Relaxed crystal structures

Zr3Ta2C5 (R-3m), relaxed in r2SCAN:
{"group": "R-3m", "cell": {"a": 3.25, "c": 39.999}, "sites": [["Zr", "3a", 0, 0, 0], ["Zr", "6c", 0, 0, 0.2008], ["Ta", "6c", 0, 0, 0.3995], ["C", "3b", 0, 0, 0.5], ["C", "6c", 0, 0, 0.0972], ["C", "6c", 0, 0, 0.2984]]}

ScZr3TaC5 (R3m), relaxed in r2SCAN:
{"group": "R3m", "cell": {"a": 3.287, "c": 40.354}, "sites": [["Zr", "3a", 0, 0, 0], ["Zr", "3a", 0, 0, 0.2016], ["Zr", "3a", 0, 0, 0.8002], ["Ta", "3a", 0, 0, 0.4001], ["Sc", "3a", 0, 0, 0.6008], ["C", "3a", 0, 0, 0.0977], ["C", "3a", 0, 0, 0.3028], ["C", "3a", 0, 0, 0.4989], ["C", "3a", 0, 0, 0.7038], ["C", "3a", 0, 0, 0.8998]]}
